Relaxed structures from a DFT study of an adlayer of atomic H on Si-terminated MnP-type RhSi(011) (axes b < a < c)

They can include metastable forms and reference structures, such as a clean host or a free molecule. Learned potentials proposed many of the starting structures, and made any amorphous part.

A slab (HRh48Si48), relaxed in rev-vdW-DF2 with the first 48 atoms held:
97
Lattice="13.2151 0 0 -5.5688 11.9845 0 0 0 22.5" pbc="T T F"
Si 12.645 1.027 6
Si 5.431 1.414 6
Si 7.949 4.023 6
Si 0.735 4.41 6
Si 3.253 7.019 6
Si 9.255 7.406 6
Si -1.443 10.016 6
Si 4.559 10.403 6
Rh 10.353 0.718 6.726
Rh 1.421 2.201 6.726
Rh 5.657 3.714 6.726
Rh 9.94 5.197 6.726
Rh 0.961 6.71 6.726
Rh 5.244 8.194 6.726
Rh -3.735 9.707 6.726
Rh 0.548 11.19 6.726
Rh 3.475 0.243 6.992
Rh 7.711 1.756 6.992
Rh -1.221 3.239 6.992
Rh 3.015 4.752 6.992
Rh 7.298 6.235 6.992
Rh -1.681 7.748 6.992
Rh 2.602 9.231 6.992
Rh 6.838 10.744 6.992
Si 3.701 2.543 7.718
Si 9.702 2.93 7.718
Si -0.995 5.539 7.718
Si 5.006 5.926 7.718
Si 7.524 8.535 7.718
Si 0.31 8.922 7.718
Si 2.828 11.531 7.718
Si -4.386 11.918 7.718
Si 0.161 2.173 8.795
Si 6.162 2.559 8.795
Si 8.68 5.169 8.795
Si 1.466 5.556 8.795
Si 3.984 8.165 8.795
Si -3.23 8.552 8.795
Si -0.712 11.161 8.795
Si 5.289 11.548 8.795
Rh 6.848 0.35 9.521
Rh 11.084 1.863 9.521
Rh 2.152 3.346 9.521
Rh 6.388 4.859 9.521
Rh -2.544 6.343 9.521
Rh 1.692 7.856 9.521
Rh 5.975 9.339 9.521
Rh -3.004 10.852 9.521
Rh 4.224 1.395 9.727
Rh 8.437 2.927 9.727
Rh -0.472 4.391 9.731
Rh 3.742 5.918 9.722
Rh 8.048 7.386 9.711
Rh -0.952 8.912 9.731
Rh 3.352 10.383 9.731
Rh 7.568 11.907 9.732
Si 9.122 0.714 10.474
Si 1.928 1.086 10.488
Si 4.435 3.717 10.481
Si 10.444 4.08 10.477
Si -0.27 6.7 10.48
Si 5.755 7.072 10.472
Si 8.25 9.692 10.485
Si 1.057 10.069 10.479
Si 5.609 0.452 11.657
Si 11.712 0.791 11.666
Si 0.927 3.462 11.669
Si 6.951 3.827 11.723
Si 9.437 6.465 11.655
Si 2.313 6.774 11.661
Si 4.748 9.438 11.675
Si -2.385 9.785 11.667
Rh 7.704 1.586 12.243
Rh 3.028 4.563 12.233
Rh 7.147 6.179 12.207
Rh 3.305 0.168 12.259
Rh -1.384 3.168 12.251
Rh -1.681 7.574 12.261
Rh 2.443 9.153 12.253
Rh 6.831 10.559 12.262
Rh 5.008 2.614 12.448
Rh 0.717 1.178 12.508
Rh 9.224 4.167 12.49
Rh 0.318 5.637 12.498
Rh 4.53 7.127 12.463
Rh 8.838 8.638 12.506
Rh -0.153 10.156 12.502
Rh 4.141 11.629 12.49
Si 9.929 1.956 13.023
Si -1.993 5.34 13.036
Si 0.549 7.941 13.039
Si -4.157 10.941 13.044
Si 1.843 11.337 13.032
Si 2.724 2.36 13.068
Si 6.527 8.299 13.062
Si 5.245 4.936 13.3
H 5.477 4.784 14.78

A slab (HRh48Si48), relaxed in rev-vdW-DF2 with the first 48 atoms held:
97
Lattice="13.2151 0 0 -5.5688 11.9845 0 0 0 22.5" pbc="T T F"
Si 12.645 1.027 6
Si 5.431 1.414 6
Si 7.949 4.023 6
Si 0.735 4.41 6
Si 3.253 7.019 6
Si 9.255 7.406 6
Si -1.443 10.016 6
Si 4.559 10.403 6
Rh 10.353 0.718 6.726
Rh 1.421 2.201 6.726
Rh 5.657 3.714 6.726
Rh 9.94 5.197 6.726
Rh 0.961 6.71 6.726
Rh 5.244 8.194 6.726
Rh -3.735 9.707 6.726
Rh 0.548 11.19 6.726
Rh 3.475 0.243 6.992
Rh 7.711 1.756 6.992
Rh -1.221 3.239 6.992
Rh 3.015 4.752 6.992
Rh 7.298 6.235 6.992
Rh -1.681 7.748 6.992
Rh 2.602 9.231 6.992
Rh 6.838 10.744 6.992
Si 3.701 2.543 7.718
Si 9.702 2.93 7.718
Si -0.995 5.539 7.718
Si 5.006 5.926 7.718
Si 7.524 8.535 7.718
Si 0.31 8.922 7.718
Si 2.828 11.531 7.718
Si -4.386 11.918 7.718
Si 0.161 2.173 8.795
Si 6.162 2.559 8.795
Si 8.68 5.169 8.795
Si 1.466 5.556 8.795
Si 3.984 8.165 8.795
Si -3.23 8.552 8.795
Si -0.712 11.161 8.795
Si 5.289 11.548 8.795
Rh 6.848 0.35 9.521
Rh 11.084 1.863 9.521
Rh 2.152 3.346 9.521
Rh 6.388 4.859 9.521
Rh -2.544 6.343 9.521
Rh 1.692 7.856 9.521
Rh 5.975 9.339 9.521
Rh -3.004 10.852 9.521
Rh 4.221 1.394 9.727
Rh 8.443 2.921 9.734
Rh -0.47 4.404 9.749
Rh 8.047 7.386 9.733
Rh -0.947 8.912 9.734
Rh 3.35 10.385 9.737
Rh 7.57 11.911 9.737
Rh 3.746 5.904 9.754
Si 9.123 0.712 10.485
Si 1.934 1.079 10.474
Si 4.439 3.695 10.476
Si 10.45 4.078 10.49
Si -0.257 6.704 10.481
Si 5.759 7.078 10.482
Si 8.253 9.697 10.483
Si 1.059 10.075 10.491
Si 0.909 3.454 11.63
Si 2.328 6.827 11.635
Si 5.62 0.482 11.663
Si 11.705 0.805 11.665
Si 7.013 3.806 11.667
Si 9.448 6.457 11.664
Si 4.751 9.469 11.666
Si -2.369 9.776 11.661
Rh 3.322 0.166 12.254
Rh 7.708 1.599 12.272
Rh -1.375 3.172 12.283
Rh 7.146 6.17 12.275
Rh -1.653 7.557 12.255
Rh 2.452 9.173 12.286
Rh 6.85 10.578 12.271
Rh 2.951 4.605 12.357
Rh 0.723 1.171 12.495
Rh 4.997 2.665 12.509
Rh 9.242 4.172 12.511
Rh 4.548 7.173 12.496
Rh 8.854 8.633 12.501
Rh -0.149 10.166 12.51
Rh 4.144 11.641 12.506
Rh 0.348 5.641 12.586
Si 2.715 2.324 13.04
Si 5.241 4.962 13.042
Si 6.546 8.348 13.039
Si -4.137 10.938 13.041
Si 1.842 11.351 13.047
Si 9.94 1.957 13.051
Si -1.975 5.343 13.061
Si 0.559 7.964 13.065
H 1.786 5.077 13.569

A slab (H4Rh48Si48), relaxed in rev-vdW-DF2 with the first 48 atoms held:
100
Lattice="13.2151 0 0 -5.5688 11.9845 0 0 0 22.5" pbc="T T F"
Si 12.645 1.027 6
Si 5.431 1.414 6
Si 7.949 4.023 6
Si 0.735 4.41 6
Si 3.253 7.019 6
Si 9.255 7.406 6
Si -1.443 10.016 6
Si 4.559 10.403 6
Rh 10.353 0.718 6.726
Rh 1.421 2.201 6.726
Rh 5.657 3.714 6.726
Rh 9.94 5.197 6.726
Rh 0.961 6.71 6.726
Rh 5.244 8.194 6.726
Rh -3.735 9.707 6.726
Rh 0.548 11.19 6.726
Rh 3.475 0.243 6.992
Rh 7.711 1.756 6.992
Rh -1.221 3.239 6.992
Rh 3.015 4.752 6.992
Rh 7.298 6.235 6.992
Rh -1.681 7.748 6.992
Rh 2.602 9.231 6.992
Rh 6.838 10.744 6.992
Si 3.701 2.543 7.718
Si 9.702 2.93 7.718
Si -0.995 5.539 7.718
Si 5.006 5.926 7.718
Si 7.524 8.535 7.718
Si 0.31 8.922 7.718
Si 2.828 11.531 7.718
Si -4.386 11.918 7.718
Si 0.161 2.173 8.795
Si 6.162 2.559 8.795
Si 8.68 5.169 8.795
Si 1.466 5.556 8.795
Si 3.984 8.165 8.795
Si -3.23 8.552 8.795
Si -0.712 11.161 8.795
Si 5.289 11.548 8.795
Rh 6.848 0.35 9.521
Rh 11.084 1.863 9.521
Rh 2.152 3.346 9.521
Rh 6.388 4.859 9.521
Rh -2.544 6.343 9.521
Rh 1.692 7.856 9.521
Rh 5.975 9.339 9.521
Rh -3.004 10.852 9.521
Rh 4.23 1.395 9.712
Rh 8.436 2.933 9.728
Rh -0.459 4.392 9.728
Rh 3.743 5.922 9.712
Rh 8.053 7.388 9.712
Rh -0.956 8.925 9.728
Rh 3.364 10.385 9.728
Rh 7.566 11.914 9.712
Si 9.119 0.712 10.466
Si 1.941 1.083 10.487
Si 4.424 3.714 10.487
Si 10.455 4.075 10.466
Si -0.273 6.704 10.466
Si 5.764 7.075 10.487
Si 8.247 9.707 10.487
Si 1.063 10.068 10.466
Si 5.596 0.461 11.655
Si 11.711 0.775 11.655
Si 0.991 3.418 11.744
Si 6.942 3.837 11.744
Si 9.419 6.453 11.655
Si 2.32 6.767 11.655
Si 4.814 9.411 11.744
Si -2.45 9.83 11.744
Rh 3.303 0.188 12.209
Rh 7.701 1.588 12.229
Rh -1.369 3.159 12.229
Rh 3.039 4.572 12.209
Rh 7.126 6.181 12.209
Rh -1.691 7.58 12.229
Rh 2.454 9.151 12.229
Rh 6.862 10.565 12.209
Rh 0.704 1.139 12.442
Rh 4.996 2.616 12.443
Rh 4.527 7.131 12.442
Rh 8.819 8.608 12.443
Rh 9.23 4.161 12.478
Rh 0.321 5.63 12.478
Rh -0.161 10.154 12.478
Rh 4.144 11.623 12.478
Si 9.937 1.95 13.005
Si -1.983 5.339 13.005
Si 0.545 7.942 13.005
Si 1.84 11.332 13.005
Si 2.716 2.322 13.316
Si 5.221 4.94 13.316
Si 6.539 8.314 13.316
Si -4.171 10.931 13.316
H 2.525 2.456 14.805
H 5.423 4.823 14.805
H 6.346 8.448 14.804
H -3.97 10.815 14.805

A slab (H4Rh48Si48), relaxed in rev-vdW-DF2 with the first 48 atoms held:
100
Lattice="13.2151 0 0 -5.5688 11.9845 0 0 0 22.5" pbc="T T F"
Si 12.645 1.027 6
Si 5.431 1.414 6
Si 7.949 4.023 6
Si 0.735 4.41 6
Si 3.253 7.019 6
Si 9.255 7.406 6
Si -1.443 10.016 6
Si 4.559 10.403 6
Rh 10.353 0.718 6.726
Rh 1.421 2.201 6.726
Rh 5.657 3.714 6.726
Rh 9.94 5.197 6.726
Rh 0.961 6.71 6.726
Rh 5.244 8.194 6.726
Rh -3.735 9.707 6.726
Rh 0.548 11.19 6.726
Rh 3.475 0.243 6.992
Rh 7.711 1.756 6.992
Rh -1.221 3.239 6.992
Rh 3.015 4.752 6.992
Rh 7.298 6.235 6.992
Rh -1.681 7.748 6.992
Rh 2.602 9.231 6.992
Rh 6.838 10.744 6.992
Si 3.701 2.543 7.718
Si 9.702 2.93 7.718
Si -0.995 5.539 7.718
Si 5.006 5.926 7.718
Si 7.524 8.535 7.718
Si 0.31 8.922 7.718
Si 2.828 11.531 7.718
Si -4.386 11.918 7.718
Si 0.161 2.173 8.795
Si 6.162 2.559 8.795
Si 8.68 5.169 8.795
Si 1.466 5.556 8.795
Si 3.984 8.165 8.795
Si -3.23 8.552 8.795
Si -0.712 11.161 8.795
Si 5.289 11.548 8.795
Rh 6.848 0.35 9.521
Rh 11.084 1.863 9.521
Rh 2.152 3.346 9.521
Rh 6.388 4.859 9.521
Rh -2.544 6.343 9.521
Rh 1.692 7.856 9.521
Rh 5.975 9.339 9.521
Rh -3.004 10.852 9.521
Rh 4.227 1.393 9.727
Rh 8.447 2.934 9.742
Rh -0.471 4.389 9.722
Rh 3.736 5.922 9.716
Rh 8.047 7.382 9.734
Rh -0.955 8.915 9.71
Rh 3.354 10.383 9.717
Rh 7.566 11.912 9.733
Si 9.122 0.708 10.485
Si 1.93 1.082 10.482
Si 4.421 3.721 10.467
Si 10.448 4.099 10.48
Si -0.273 6.711 10.477
Si 5.745 7.071 10.458
Si 8.246 9.697 10.467
Si 1.059 10.062 10.473
Si 5.611 0.424 11.675
Si 11.692 0.791 11.677
Si 0.891 3.436 11.66
Si 6.933 3.775 11.671
Si 9.527 6.426 11.69
Si 2.251 6.803 11.735
Si 4.738 9.441 11.672
Si -2.376 9.77 11.659
Rh 7.694 1.558 12.247
Rh -1.439 3.173 12.216
Rh 3.001 4.561 12.205
Rh 7.196 6.104 12.247
Rh -1.654 7.574 12.212
Rh 2.454 9.15 12.2
Rh 3.301 0.159 12.251
Rh 6.831 10.548 12.251
Rh 4.991 2.606 12.43
Rh 0.292 5.591 12.423
Rh 4.535 7.104 12.446
Rh 0.705 1.167 12.499
Rh 9.183 4.162 12.507
Rh 8.844 8.615 12.462
Rh -0.16 10.111 12.469
Rh 4.14 11.629 12.501
Si 2.707 2.357 13.048
Si 6.531 8.278 13.006
Si -4.159 10.92 13.024
Si 9.919 1.963 13.062
Si 1.831 11.282 13.056
Si 5.213 4.918 13.284
Si -1.97 5.357 13.315
Si 0.52 7.897 13.307
H 8.058 5.276 13.501
H 5.425 4.771 14.765
H -2.14 5.472 14.806
H 0.772 7.753 14.785

A slab (H4Rh48Si48), relaxed in rev-vdW-DF2 with the first 48 atoms held:
100
Lattice="13.2151 0 0 -5.5688 11.9845 0 0 0 22.5" pbc="T T F"
Si 12.645 1.027 6
Si 5.431 1.414 6
Si 7.949 4.023 6
Si 0.735 4.41 6
Si 3.253 7.019 6
Si 9.255 7.406 6
Si -1.443 10.016 6
Si 4.559 10.403 6
Rh 10.353 0.718 6.726
Rh 1.421 2.201 6.726
Rh 5.657 3.714 6.726
Rh 9.94 5.197 6.726
Rh 0.961 6.71 6.726
Rh 5.244 8.194 6.726
Rh -3.735 9.707 6.726
Rh 0.548 11.19 6.726
Rh 3.475 0.243 6.992
Rh 7.711 1.756 6.992
Rh -1.221 3.239 6.992
Rh 3.015 4.752 6.992
Rh 7.298 6.235 6.992
Rh -1.681 7.748 6.992
Rh 2.602 9.231 6.992
Rh 6.838 10.744 6.992
Si 3.701 2.543 7.718
Si 9.702 2.93 7.718
Si -0.995 5.539 7.718
Si 5.006 5.926 7.718
Si 7.524 8.535 7.718
Si 0.31 8.922 7.718
Si 2.828 11.531 7.718
Si -4.386 11.918 7.718
Si 0.161 2.173 8.795
Si 6.162 2.559 8.795
Si 8.68 5.169 8.795
Si 1.466 5.556 8.795
Si 3.984 8.165 8.795
Si -3.23 8.552 8.795
Si -0.712 11.161 8.795
Si 5.289 11.548 8.795
Rh 6.848 0.35 9.521
Rh 11.084 1.863 9.521
Rh 2.152 3.346 9.521
Rh 6.388 4.859 9.521
Rh -2.544 6.343 9.521
Rh 1.692 7.856 9.521
Rh 5.975 9.339 9.521
Rh -3.004 10.852 9.521
Rh 4.229 1.391 9.706
Rh 8.434 2.932 9.722
Rh -0.458 4.389 9.71
Rh 3.741 5.921 9.712
Rh 8.053 7.388 9.717
Rh -0.956 8.923 9.729
Rh 3.357 10.382 9.726
Rh 7.561 11.918 9.72
Si 9.122 0.726 10.47
Si 1.936 1.084 10.475
Si 4.42 3.712 10.475
Si 10.458 4.07 10.46
Si -0.275 6.7 10.469
Si 5.754 7.069 10.48
Si 8.251 9.714 10.484
Si 1.054 10.071 10.475
Si 5.601 0.451 11.655
Si 11.638 0.806 11.72
Si 0.981 3.419 11.736
Si 6.936 3.811 11.737
Si 9.427 6.435 11.669
Si 2.317 6.77 11.663
Si 4.745 9.419 11.679
Si -2.448 9.821 11.735
Rh 3.296 0.189 12.192
Rh 7.704 1.571 12.211
Rh -1.363 3.167 12.184
Rh 3.032 4.57 12.203
Rh 7.133 6.16 12.207
Rh -1.698 7.565 12.233
Rh 2.426 9.149 12.237
Rh 6.83 10.547 12.22
Rh 0.678 1.132 12.419
Rh 4.982 2.603 12.425
Rh 9.215 4.121 12.438
Rh 8.825 8.614 12.449
Rh 4.119 11.597 12.433
Rh 0.317 5.627 12.478
Rh 4.532 7.127 12.475
Rh -0.173 10.158 12.487
Si -1.995 5.295 13.024
Si 0.528 7.934 13.011
Si 1.833 11.344 13.045
Si 6.537 8.31 13.072
Si 9.93 1.938 13.274
Si 2.7 2.309 13.303
Si 5.206 4.903 13.309
Si -4.16 10.954 13.291
H 10.148 1.805 14.757
H 2.509 2.442 14.792
H 5.454 4.772 14.788
H -3.981 10.839 14.781

A slab (H4Rh48Si48), relaxed in rev-vdW-DF2 with the first 48 atoms held:
100
Lattice="13.2151 0 0 -5.5688 11.9845 0 0 0 22.5" pbc="T T F"
Si 12.645 1.027 6
Si 5.431 1.414 6
Si 7.949 4.023 6
Si 0.735 4.41 6
Si 3.253 7.019 6
Si 9.255 7.406 6
Si -1.443 10.016 6
Si 4.559 10.403 6
Rh 10.353 0.718 6.726
Rh 1.421 2.201 6.726
Rh 5.657 3.714 6.726
Rh 9.94 5.197 6.726
Rh 0.961 6.71 6.726
Rh 5.244 8.194 6.726
Rh -3.735 9.707 6.726
Rh 0.548 11.19 6.726
Rh 3.475 0.243 6.992
Rh 7.711 1.756 6.992
Rh -1.221 3.239 6.992
Rh 3.015 4.752 6.992
Rh 7.298 6.235 6.992
Rh -1.681 7.748 6.992
Rh 2.602 9.231 6.992
Rh 6.838 10.744 6.992
Si 3.701 2.543 7.718
Si 9.702 2.93 7.718
Si -0.995 5.539 7.718
Si 5.006 5.926 7.718
Si 7.524 8.535 7.718
Si 0.31 8.922 7.718
Si 2.828 11.531 7.718
Si -4.386 11.918 7.718
Si 0.161 2.173 8.795
Si 6.162 2.559 8.795
Si 8.68 5.169 8.795
Si 1.466 5.556 8.795
Si 3.984 8.165 8.795
Si -3.23 8.552 8.795
Si -0.712 11.161 8.795
Si 5.289 11.548 8.795
Rh 6.848 0.35 9.521
Rh 11.084 1.863 9.521
Rh 2.152 3.346 9.521
Rh 6.388 4.859 9.521
Rh -2.544 6.343 9.521
Rh 1.692 7.856 9.521
Rh 5.975 9.339 9.521
Rh -3.004 10.852 9.521
Rh 4.229 1.391 9.707
Rh 8.442 2.921 9.731
Rh -0.46 4.39 9.724
Rh 3.743 5.919 9.72
Rh 8.055 7.387 9.721
Rh -0.957 8.923 9.709
Rh 3.352 10.391 9.744
Rh 7.565 11.898 9.731
Si 9.133 0.704 10.484
Si 1.942 1.079 10.474
Si 4.421 3.698 10.474
Si 10.467 4.089 10.48
Si -0.279 6.707 10.461
Si 5.759 7.065 10.468
Si 8.275 9.698 10.474
Si 1.049 10.064 10.48
Si 11.694 0.809 11.624
Si 4.711 9.425 11.638
Si 5.604 0.446 11.658
Si 0.967 3.404 11.738
Si 6.985 3.75 11.672
Si 9.482 6.409 11.725
Si 2.298 6.772 11.67
Si -2.442 9.826 11.728
Rh 3.305 0.186 12.201
Rh 7.73 1.537 12.24
Rh -1.384 3.163 12.23
Rh 3.015 4.574 12.204
Rh 7.13 6.122 12.223
Rh -1.691 7.598 12.185
Rh 2.425 9.139 12.261
Rh 6.773 10.559 12.263
Rh 0.687 1.116 12.422
Rh 9.214 4.131 12.438
Rh 0.288 5.599 12.436
Rh 8.817 8.609 12.449
Rh 4.99 2.603 12.467
Rh 4.54 7.146 12.484
Rh -0.168 10.149 12.492
Rh 4.175 11.622 12.584
Si 5.21 4.906 13.05
Si 0.496 7.904 13.039
Si 6.548 8.299 13.016
Si 1.835 11.31 13.045
Si 9.957 1.972 13.072
Si 2.689 2.29 13.302
Si -1.99 5.337 13.278
Si -4.153 10.936 13.296
H 5.686 11.052 13.528
H 2.444 2.454 14.779
H -2.203 5.481 14.76
H -3.989 10.823 14.788

A slab (H8Rh48Si48), relaxed in rev-vdW-DF2 with the first 48 atoms held:
104
Lattice="13.2151 0 0 -5.5688 11.9845 0 0 0 22.5" pbc="T T F"
Si 12.645 1.027 6
Si 5.431 1.414 6
Si 7.949 4.023 6
Si 0.735 4.41 6
Si 3.253 7.019 6
Si 9.255 7.406 6
Si -1.443 10.016 6
Si 4.559 10.403 6
Rh 10.353 0.718 6.726
Rh 1.421 2.201 6.726
Rh 5.657 3.714 6.726
Rh 9.94 5.197 6.726
Rh 0.961 6.71 6.726
Rh 5.244 8.194 6.726
Rh -3.735 9.707 6.726
Rh 0.548 11.19 6.726
Rh 3.475 0.243 6.992
Rh 7.711 1.756 6.992
Rh -1.221 3.239 6.992
Rh 3.015 4.752 6.992
Rh 7.298 6.235 6.992
Rh -1.681 7.748 6.992
Rh 2.602 9.231 6.992
Rh 6.838 10.744 6.992
Si 3.701 2.543 7.718
Si 9.702 2.93 7.718
Si -0.995 5.539 7.718
Si 5.006 5.926 7.718
Si 7.524 8.535 7.718
Si 0.31 8.922 7.718
Si 2.828 11.531 7.718
Si -4.386 11.918 7.718
Si 0.161 2.173 8.795
Si 6.162 2.559 8.795
Si 8.68 5.169 8.795
Si 1.466 5.556 8.795
Si 3.984 8.165 8.795
Si -3.23 8.552 8.795
Si -0.712 11.161 8.795
Si 5.289 11.548 8.795
Rh 6.848 0.35 9.521
Rh 11.084 1.863 9.521
Rh 2.152 3.346 9.521
Rh 6.388 4.859 9.521
Rh -2.544 6.343 9.521
Rh 1.692 7.856 9.521
Rh 5.975 9.339 9.521
Rh -3.004 10.852 9.521
Rh 4.236 1.393 9.722
Rh 8.436 2.929 9.709
Rh -0.468 4.389 9.714
Rh 3.736 5.921 9.713
Rh 8.05 7.382 9.738
Rh -0.96 8.913 9.707
Rh 3.354 10.378 9.729
Rh 7.559 11.92 9.713
Si 9.118 0.719 10.469
Si 1.935 1.075 10.473
Si 4.43 3.713 10.46
Si 10.452 4.075 10.484
Si -0.28 6.707 10.475
Si 5.746 7.082 10.454
Si 8.233 9.705 10.452
Si 1.057 10.079 10.46
Si 5.678 0.394 11.737
Si 11.646 0.831 11.739
Si 0.897 3.432 11.661
Si 6.952 3.773 11.685
Si 9.51 6.393 11.715
Si 2.241 6.765 11.7
Si 4.809 9.387 11.701
Si -2.385 9.754 11.668
Rh 3.321 0.134 12.224
Rh 7.728 1.567 12.19
Rh -1.407 3.173 12.202
Rh 3.008 4.542 12.19
Rh 7.175 6.104 12.234
Rh -1.671 7.56 12.199
Rh 2.49 9.082 12.231
Rh 6.836 10.583 12.197
Rh 5.01 2.593 12.42
Rh 9.203 4.124 12.437
Rh 0.291 5.595 12.425
Rh 4.519 7.092 12.408
Rh 8.819 8.594 12.415
Rh -0.15 10.087 12.421
Rh 4.127 11.572 12.401
Rh 0.716 1.154 12.485
Si 2.72 2.332 13.027
Si -4.179 10.899 13.014
Si 6.526 8.289 13.248
Si 9.903 1.919 13.291
Si 5.224 4.919 13.268
Si -1.99 5.305 13.305
Si 0.516 7.898 13.297
Si 1.855 11.293 13.261
H 7.485 5.887 13.78
H 2.802 8.883 13.778
H 6.333 8.389 14.735
H 10.099 1.782 14.779
H 5.375 4.801 14.759
H -2.188 5.446 14.793
H 0.697 7.796 14.787
H 1.702 11.367 14.756

A slab (H8Rh48Si48), relaxed in rev-vdW-DF2 with the first 48 atoms held:
104
Lattice="13.2151 0 0 -5.5688 11.9845 0 0 0 22.5" pbc="T T F"
Si 12.645 1.027 6
Si 5.431 1.414 6
Si 7.949 4.023 6
Si 0.735 4.41 6
Si 3.253 7.019 6
Si 9.255 7.406 6
Si -1.443 10.016 6
Si 4.559 10.403 6
Rh 10.353 0.718 6.726
Rh 1.421 2.201 6.726
Rh 5.657 3.714 6.726
Rh 9.94 5.197 6.726
Rh 0.961 6.71 6.726
Rh 5.244 8.194 6.726
Rh -3.735 9.707 6.726
Rh 0.548 11.19 6.726
Rh 3.475 0.243 6.992
Rh 7.711 1.756 6.992
Rh -1.221 3.239 6.992
Rh 3.015 4.752 6.992
Rh 7.298 6.235 6.992
Rh -1.681 7.748 6.992
Rh 2.602 9.231 6.992
Rh 6.838 10.744 6.992
Si 3.701 2.543 7.718
Si 9.702 2.93 7.718
Si -0.995 5.539 7.718
Si 5.006 5.926 7.718
Si 7.524 8.535 7.718
Si 0.31 8.922 7.718
Si 2.828 11.531 7.718
Si -4.386 11.918 7.718
Si 0.161 2.173 8.795
Si 6.162 2.559 8.795
Si 8.68 5.169 8.795
Si 1.466 5.556 8.795
Si 3.984 8.165 8.795
Si -3.23 8.552 8.795
Si -0.712 11.161 8.795
Si 5.289 11.548 8.795
Rh 6.848 0.35 9.521
Rh 11.084 1.863 9.521
Rh 2.152 3.346 9.521
Rh 6.388 4.859 9.521
Rh -2.544 6.343 9.521
Rh 1.692 7.856 9.521
Rh 5.975 9.339 9.521
Rh -3.004 10.852 9.521
Rh 4.213 1.389 9.74
Rh 8.435 2.923 9.72
Rh -0.472 4.386 9.739
Rh 3.738 5.914 9.703
Rh 8.04 7.38 9.736
Rh -0.953 8.921 9.736
Rh 3.359 10.38 9.72
Rh 7.566 11.919 9.713
Si 9.121 0.716 10.464
Si 1.91 1.102 10.471
Si 4.417 3.714 10.471
Si 10.442 4.067 10.455
Si -0.275 6.704 10.461
Si 5.742 7.085 10.467
Si 8.235 9.708 10.467
Si 1.062 10.068 10.475
Si 5.607 0.438 11.638
Si 9.444 6.416 11.646
Si 11.632 0.765 11.662
Si 1.002 3.416 11.692
Si 6.95 3.772 11.701
Si 2.319 6.761 11.656
Si 4.793 9.38 11.733
Si -2.455 9.774 11.705
Rh 3.309 0.114 12.249
Rh 7.705 1.551 12.207
Rh 3.03 4.562 12.201
Rh 7.171 6.085 12.247
Rh -1.7 7.547 12.241
Rh 2.437 9.136 12.235
Rh 6.84 10.553 12.187
Rh -1.319 3.089 12.25
Rh 4.992 2.593 12.415
Rh 4.537 7.094 12.435
Rh 8.808 8.581 12.409
Rh 4.128 11.576 12.42
Rh 0.67 1.123 12.474
Rh 9.239 4.096 12.451
Rh 0.321 5.613 12.456
Rh -0.175 10.149 12.489
Si -1.979 5.273 13.003
Si 0.532 7.924 13.001
Si 1.844 11.327 13.038
Si 9.917 1.898 13.284
Si 2.709 2.324 13.289
Si 5.206 4.896 13.302
Si 6.528 8.307 13.273
Si -4.216 10.897 13.299
H -0.445 2.27 13.487
H 7.482 5.885 13.794
H -1.942 11.876 13.795
H 10.129 1.745 14.765
H 2.563 2.402 14.784
H 5.395 4.768 14.789
H 6.38 8.382 14.768
H -4.019 10.753 14.784

A slab (H8Rh48Si48), relaxed in rev-vdW-DF2 with the first 48 atoms held:
104
Lattice="13.2151 0 0 -5.5688 11.9845 0 0 0 22.5" pbc="T T F"
Si 12.645 1.027 6
Si 5.431 1.414 6
Si 7.949 4.023 6
Si 0.735 4.41 6
Si 3.253 7.019 6
Si 9.255 7.406 6
Si -1.443 10.016 6
Si 4.559 10.403 6
Rh 10.353 0.718 6.726
Rh 1.421 2.201 6.726
Rh 5.657 3.714 6.726
Rh 9.94 5.197 6.726
Rh 0.961 6.71 6.726
Rh 5.244 8.194 6.726
Rh -3.735 9.707 6.726
Rh 0.548 11.19 6.726
Rh 3.475 0.243 6.992
Rh 7.711 1.756 6.992
Rh -1.221 3.239 6.992
Rh 3.015 4.752 6.992
Rh 7.298 6.235 6.992
Rh -1.681 7.748 6.992
Rh 2.602 9.231 6.992
Rh 6.838 10.744 6.992
Si 3.701 2.543 7.718
Si 9.702 2.93 7.718
Si -0.995 5.539 7.718
Si 5.006 5.926 7.718
Si 7.524 8.535 7.718
Si 0.31 8.922 7.718
Si 2.828 11.531 7.718
Si -4.386 11.918 7.718
Si 0.161 2.173 8.795
Si 6.162 2.559 8.795
Si 8.68 5.169 8.795
Si 1.466 5.556 8.795
Si 3.984 8.165 8.795
Si -3.23 8.552 8.795
Si -0.712 11.161 8.795
Si 5.289 11.548 8.795
Rh 6.848 0.35 9.521
Rh 11.084 1.863 9.521
Rh 2.152 3.346 9.521
Rh 6.388 4.859 9.521
Rh -2.544 6.343 9.521
Rh 1.692 7.856 9.521
Rh 5.975 9.339 9.521
Rh -3.004 10.852 9.521
Rh 4.237 1.393 9.71
Rh 8.435 2.929 9.711
Rh -0.469 4.386 9.723
Rh 3.735 5.92 9.714
Rh 8.047 7.378 9.728
Rh -0.966 8.919 9.701
Rh 3.355 10.377 9.734
Rh 7.561 11.912 9.711
Si 9.117 0.712 10.452
Si 1.939 1.072 10.469
Si 4.426 3.712 10.466
Si 10.451 4.08 10.482
Si -0.283 6.712 10.467
Si 5.745 7.083 10.457
Si 8.24 9.703 10.464
Si 1.056 10.075 10.451
Si 5.665 0.396 11.727
Si 11.701 0.778 11.677
Si 0.899 3.409 11.682
Si 6.946 3.776 11.687
Si 9.505 6.388 11.696
Si 2.244 6.76 11.703
Si 4.819 9.39 11.712
Si -2.445 9.79 11.724
Rh 3.333 0.145 12.183
Rh 7.715 1.567 12.188
Rh -1.419 3.143 12.222
Rh 2.999 4.533 12.196
Rh 7.169 6.103 12.233
Rh -1.679 7.572 12.184
Rh 2.491 9.084 12.231
Rh 6.86 10.558 12.201
Rh 5.006 2.596 12.425
Rh 0.284 5.587 12.411
Rh 4.519 7.097 12.412
Rh 8.82 8.568 12.394
Rh -0.168 10.081 12.399
Rh 4.134 11.584 12.413
Rh 0.717 1.113 12.46
Rh 9.207 4.138 12.455
Si 2.717 2.294 13.046
Si 9.902 1.917 13.051
Si 1.829 11.268 13.246
Si 5.218 4.917 13.271
Si -1.985 5.341 13.289
Si 0.504 7.902 13.279
Si 6.544 8.295 13.256
Si -4.173 10.872 13.288
H 7.484 5.887 13.778
H 2.804 8.886 13.778
H 6.365 8.373 14.748
H 1.661 11.372 14.737
H 5.371 4.806 14.762
H -2.177 5.466 14.777
H 0.68 7.799 14.769
H -3.925 10.736 14.767
